Relaxed crystal structures

Sb4Se3 (R-3m), relaxed in rev-vdW-DF2:
{"group": "R-3m", "cell": {"a": 4.164, "c": 39.716}, "sites": [["Se", "3a", 0, 0, 0], ["Sb", "6c", 0, 0, 0.2875], ["Se", "6c", 0, 0, 0.4175], ["Sb", "6c", 0, 0, 0.1464]]}

GeSbSe (P-3m1), relaxed in rev-vdW-DF2:
{"group": "P-3m1", "cell": {"a": 3.986, "c": 11.661}, "sites": [["Sb", "2d", "1/3", "2/3", 0.0717], ["Se", "2c", 0, 0, 0.306], ["Ge", "2d", "1/3", "2/3", 0.5839]]}

GeSbSe (P-3m1), relaxed in r2SCAN+rVV10:
{"group": "P-3m1", "cell": {"a": 3.887, "c": 12.744}, "sites": [["Sb", "2d", "1/3", "2/3", 0.0665], ["Se", "2c", 0, 0, 0.3235], ["Ge", "2d", "1/3", "2/3", 0.5749]]}

SbSe (P-3m1), relaxed in rev-vdW-DF2:
{"group": "P-3m1", "cell": {"a": 4.113, "c": 22.887}, "sites": [["Sb", "2d", "1/3", "2/3", 0.0357], ["Se", "2c", 0, 0, 0.1469], ["Sb", "2d", "1/3", "2/3", 0.7849], ["Se", "2d", "1/3", "2/3", 0.2955], ["Sb", "2c", 0, 0, 0.377], ["Se", "2d", "1/3", "2/3", 0.5559]]}

Sb2Se3 (R-3m), relaxed in rev-vdW-DF2:
{"group": "R-3m", "cell": {"a": 4.063, "c": 28.515}, "sites": [["Se", "3a", 0, 0, 0], ["Sb", "6c", 0, 0, 0.3994], ["Se", "6c", 0, 0, 0.2124]]}

GeSb4Se4 (P-3m1), relaxed in rev-vdW-DF2:
{"group": "P-3m1", "cell": {"a": 4.115, "c": 16.653}, "sites": [["Ge", "1a", 0, 0, 0], ["Se", "2d", "1/3", "2/3", 0.094], ["Sb", "2d", "1/3", "2/3", 0.7943], ["Se", "2c", 0, 0, 0.2986], ["Sb", "2d", "1/3", "2/3", 0.451]]}
